Relaxed structures: GaAs0.625Sb0.375/Hg0.3125Cd0.1875Mg0.5S0.3125Se0.6875 on Hg0.1875Cd0.8125S(110)

Each layer is strained to the substrate's lattice, and an alloy is one quasirandom cell.

Bulk GaAs0.625Sb0.375, strained in its (110) plane (GaAs0.625Sb0.375), relaxed in r2SCAN+rVV10:
{"group": "Pm", "cell": {"a": 8.303, "b": 8.207, "c": 11.742, "beta": 90.0}, "sites": [["As", "1a", 0.2451, 0, 0.3703], ["As", "1b", 0.2451, 0.5, 0.8804], ["As", "1b", 0.2471, 0.5, 0.3709], ["As", "1b", 0.7538, 0.5, 0.371], ["As", "2c", 0.003, 0.2542, 0.1302], ["As", "2c", 0.0056, 0.2537, 0.6209], ["As", "2c", 0.4964, 0.2539, 0.1295], ["Ga", "1a", 0.0001, 0, 0.0172], ["Ga", "1a", 0.0127, 0, 0.5032], ["Ga", "1a", 0.4848, 0, 0.4906], ["Ga", "1a", 0.4997, 0, 0.0127], ["Ga", "1b", 0.0015, 0.5, 0.4955], ["Ga", "1b", 0.011, 0.5, 0.008], ["Ga", "1b", 0.4875, 0.5, 0.0042], ["Ga", "1b", 0.5002, 0.5, 0.4822], ["Ga", "2c", 0.2391, 0.263, 0.7523], ["Ga", "2c", 0.2479, 0.2511, 0.2512], ["Ga", "2c", 0.7513, 0.2622, 0.2442], ["Ga", "2c", 0.763, 0.25, 0.742], ["Sb", "1a", 0.2459, 0, 0.8801], ["Sb", "1a", 0.7523, 0, 0.3722], ["Sb", "1a", 0.7542, 0, 0.8794], ["Sb", "1b", 0.7532, 0.5, 0.8785], ["Sb", "2c", 0.4965, 0.254, 0.6214]]}

Bulk Hg0.3125Cd0.1875Mg0.5S0.3125Se0.6875, strained in its (110) plane (3 Cd, 5 Hg, 8 Mg, 5 S and 11 Se atoms), relaxed in r2SCAN+rVV10:
32
Lattice="8.3028 0 0 0 11.742 0 0 0 8.5355" pbc="T T T"
Mg 4.146 5.839 1.021
Cd 4.094 0.052 1.145
S 6.21 4.534 1.078
Mg 0.004 5.782 1.082
Se 2.02 10.181 1.079
Se 6.232 10.257 1.138
Mg 0.001 11.713 1.079
S 2.095 4.489 1.155
Se 0.102 1.523 3.105
Hg 6.189 2.974 3.137
Se 4.147 7.299 3.126
S 4.048 1.572 3.182
Mg 2.136 3.096 3.187
Se 0.004 7.263 3.177
Mg 6.232 8.743 3.187
Mg 2.072 8.75 3.186
Cd 4.132 0.097 5.243
Hg 0.047 0.003 5.284
S 2.025 4.41 5.261
Se 6.234 4.47 5.329
Mg 0.061 5.844 5.297
Se 2.142 10.108 5.342
Se 6.194 10.199 5.28
Cd 4.055 5.939 5.388
Se 0.039 1.425 7.524
Se 4.132 1.484 7.476
Hg 6.264 3.039 7.547
Hg 2.068 3.141 7.501
Se 0.095 7.192 7.475
Mg 2.136 8.746 7.51
Hg 6.207 8.71 7.489
S 4.068 7.256 7.557

A superlattice of the two layers (20 As, 6 Cd, 32 Ga, 10 Hg, 16 Mg, 10 S, 12 Sb and 22 Se atoms), relaxed in r2SCAN:
128
Lattice="8.3028 0 0 0 11.742 0 0 0 33.4841" pbc="T T T"
Ga 4.138 5.939 0.955
As 2.051 10.401 0.96
Ga 0.129 0.145 1.072
Ga 3.993 0.129 1.137
As 2.07 4.605 1.147
As 6.222 4.618 1.115
Ga 0.004 5.959 1.132
Sb 6.226 10.482 1.101
As 0.023 1.71 3.004
Ga 6.222 3.05 2.997
Sb 4.111 7.515 3.023
Ga 1.977 9.05 2.984
As 4.113 1.699 3.063
Ga 2.066 3.129 3.118
As 0.053 7.492 3.088
Ga 6.335 8.887 3.14
Ga 4.146 0.328 5.15
Ga -0.001 0.405 5.118
Ga 4.029 5.922 5.09
Ga 0.104 6.084 5.149
Sb 2.032 10.527 5.148
As 2.031 4.522 5.17
Sb 6.252 4.536 5.155
Sb 6.266 10.518 5.175
As 0.024 1.708 7.218
As 4.123 1.7 7.224
Ga 2.061 3.127 7.231
As 0.046 7.47 7.221
Sb 4.125 7.467 7.188
Ga 6.335 8.893 7.226
Ga 6.237 3.045 7.31
Ga 1.989 9.008 7.296
Ga 4.049 0.223 9.23
Ga 0.091 0.26 9.229
Ga 4.154 5.848 9.236
Ga 0.012 5.999 9.239
As 2.041 10.509 9.243
As 2.053 4.539 9.261
As 6.259 4.537 9.252
Sb 6.251 10.485 9.289
As 0.032 1.7 11.237
As 4.123 1.693 11.233
Ga 6.241 3.035 11.197
As 0.055 7.478 11.244
Ga 1.995 9.018 11.2
Ga 2.064 3.129 11.304
Sb 4.123 7.47 11.273
Ga 6.336 8.884 11.356
Ga 4.156 0.315 13.296
Ga 0.005 0.386 13.321
Sb 6.258 4.571 13.325
Ga 0.104 6.115 13.319
As 2.035 4.542 13.365
Ga 4.037 5.955 13.382
Sb 2.045 10.508 13.37
Sb 6.27 10.5 13.422
As 4.152 1.696 15.334
Ga 2.053 3.025 15.344
As 0.021 1.63 15.426
Ga 6.27 2.984 15.406
As 0.034 7.389 15.422
Ga 2 8.842 15.417
Ga 6.327 8.808 15.431
Sb 4.142 7.369 15.548
Cd 4.135 0.047 17.349
S 2.064 4.206 17.447
S 6.263 4.269 17.391
Mg 0.032 5.653 17.4
Mg 8.3 11.696 17.416
Se 6.264 10.15 17.53
Se 2.024 10.156 17.518
Mg 4.15 5.513 17.578
Se 0.017 7.056 19.545
Mg 6.244 8.533 19.54
Mg 2.065 8.572 19.54
Se 0.097 1.32 19.558
S 4.056 1.378 19.563
Hg 6.198 2.771 19.566
Mg 2.125 2.859 19.576
Se 4.14 7.1 19.571
S 2.032 4.221 21.622
Se 6.179 9.98 21.635
Cd 4.125 11.64 21.629
Se 6.247 4.317 21.713
Mg 0.089 5.674 21.702
Se 2.14 9.896 21.718
Hg 0.032 11.513 21.732
Cd 4.05 5.763 21.841
Se 0.023 1.245 23.926
Se 4.136 1.285 23.868
Hg 2.068 2.94 23.869
Hg 6.249 2.872 23.934
Se 0.102 7.001 23.883
Hg 6.215 8.53 23.871
Mg 2.135 8.556 23.902
S 4.065 7.079 23.989
S 6.211 4.365 26
Mg 0.023 5.593 26.036
Mg 4.123 5.633 25.96
Se 2.018 10.008 25.994
Se 6.245 10.078 26.04
Mg 0.008 11.547 26.024
S 2.089 4.273 26.075
Cd 4.102 11.616 26.109
Se 4.13 7.116 28.04
Se 0.096 1.328 28.06
S 4.059 1.393 28.147
Hg 6.202 2.816 28.073
Mg 2.131 2.881 28.116
Se 0.011 7.063 28.141
Mg 6.236 8.519 28.052
Mg 2.058 8.571 28.092
Se 6.158 10.016 30.094
S 2.021 4.225 30.161
Se 2.141 9.929 30.247
Cd 4.123 11.681 30.245
Se 6.252 4.274 30.278
Mg 0.074 5.66 30.29
Cd 4.067 5.72 30.289
Hg 0.011 11.519 30.252
Se 0.04 1.339 32.419
Se 0.057 7.134 32.449
S 4.076 7.138 32.441
Se 4.101 1.365 32.484
Hg 2.043 3.154 32.543
Mg 2.137 8.671 32.463
Hg 6.169 8.815 32.495
Hg 6.25 3 32.644
